Relaxed surfaces of Ru8H (P-1)

Miller indices refer to the conventional cell with roughly a = 5.1 Å, b = 5.1 Å, c = 29.2 Å, alpha = 93.7°, beta = 90.8°, gamma = 64.6°. A slab's termination, or an adsorbate's site, needn't be the most stable one. Unless it was free, the lattice is the bulk crystal's, which may come from another functional.

A (001) slab with H added as an adsorbate (7 H and 48 Ru atoms), relaxed in RPBE with the first 45 atoms held:
55
Lattice="5.1109 0 0 -2.1801 4.6234 0 0 0 43.0468" pbc="T T F"
H 0.933 2.636 5.722
H 3.663 0.905 6.107
H -1.822 4.384 6.105
Ru 0.188 1.485 6.903
Ru 1.656 3.801 6.902
Ru 2.746 1.487 7.676
Ru -0.903 3.801 7.676
Ru 0.922 2.644 9.211
Ru 4.567 0.332 9.258
Ru 2.012 0.332 9.995
Ru 3.478 2.643 9.995
Ru 0.195 1.495 11.593
Ru 1.651 3.792 11.593
Ru 2.744 1.488 12.388
Ru -0.899 3.799 12.388
Ru 4.569 0.332 13.966
Ru 0.923 2.644 13.969
Ru 2.014 0.332 14.746
Ru 3.479 2.644 14.746
Ru 0.191 1.487 16.327
Ru 1.658 3.801 16.327
Ru 2.748 1.488 17.116
Ru -0.898 3.8 17.116
Ru 4.572 0.333 18.696
Ru 0.926 2.644 18.697
Ru 2.016 0.333 19.483
Ru 3.482 2.645 19.483
Ru 0.194 1.489 21.064
Ru 1.66 3.801 21.064
Ru 2.75 1.489 21.85
Ru -0.895 3.801 21.851
Ru 4.574 0.334 23.431
Ru 0.929 2.645 23.43
Ru 2.018 0.332 24.22
Ru 3.485 2.646 24.22
Ru 0.197 1.49 25.801
Ru 1.662 3.801 25.801
Ru 2.753 1.49 26.578
Ru -0.893 3.801 26.581
Ru 4.575 0.335 28.159
Ru 0.932 2.645 28.158
Ru 2.026 0.342 28.954
Ru 3.482 2.638 28.954
Ru 0.199 1.49 30.552
Ru 1.664 3.801 30.552
Ru 2.755 1.489 31.318
Ru -0.891 3.801 31.314
Ru 4.579 0.332 32.855
Ru 0.931 2.645 32.856
Ru 2.02 0.329 33.668
Ru 3.486 2.642 33.669
H 3.626 0.935 34.427
H 1.881 2.04 34.425
H -0.021 3.243 34.426
H -1.766 4.35 34.426

A (001) slab (6 H and 48 Ru atoms), relaxed in RPBE with the first 45 atoms held:
54
Lattice="5.1109 0 0 -2.1801 4.6234 0 0 0 43.0468" pbc="T T F"
H 0.933 2.636 5.722
H 3.663 0.905 6.107
H -1.822 4.384 6.105
Ru 0.188 1.485 6.903
Ru 1.656 3.801 6.902
Ru 2.746 1.487 7.676
Ru -0.903 3.801 7.676
Ru 0.922 2.644 9.211
Ru 4.567 0.332 9.258
Ru 2.012 0.332 9.995
Ru 3.478 2.643 9.995
Ru 0.195 1.495 11.593
Ru 1.651 3.792 11.593
Ru 2.744 1.488 12.388
Ru -0.899 3.799 12.388
Ru 4.569 0.332 13.966
Ru 0.923 2.644 13.969
Ru 2.014 0.332 14.746
Ru 3.479 2.644 14.746
Ru 0.191 1.487 16.327
Ru 1.658 3.801 16.327
Ru 2.748 1.488 17.116
Ru -0.898 3.8 17.116
Ru 4.572 0.333 18.696
Ru 0.926 2.644 18.697
Ru 2.016 0.333 19.483
Ru 3.482 2.645 19.483
Ru 0.194 1.489 21.064
Ru 1.66 3.801 21.064
Ru 2.75 1.489 21.85
Ru -0.895 3.801 21.851
Ru 4.574 0.334 23.431
Ru 0.929 2.645 23.43
Ru 2.018 0.332 24.22
Ru 3.485 2.646 24.22
Ru 0.197 1.49 25.801
Ru 1.662 3.801 25.801
Ru 2.753 1.49 26.578
Ru -0.893 3.801 26.581
Ru 4.575 0.335 28.159
Ru 0.932 2.645 28.158
Ru 2.026 0.342 28.954
Ru 3.482 2.638 28.954
Ru 0.199 1.49 30.552
Ru 1.664 3.801 30.552
Ru 2.754 1.49 31.332
Ru -0.892 3.802 31.288
Ru 4.578 0.334 32.87
Ru 0.93 2.647 32.87
Ru 2.018 0.329 33.64
Ru 3.491 2.653 33.64
H 0.012 3.23 34.443
H -1.793 4.374 34.444
H 2.757 1.489 34.817
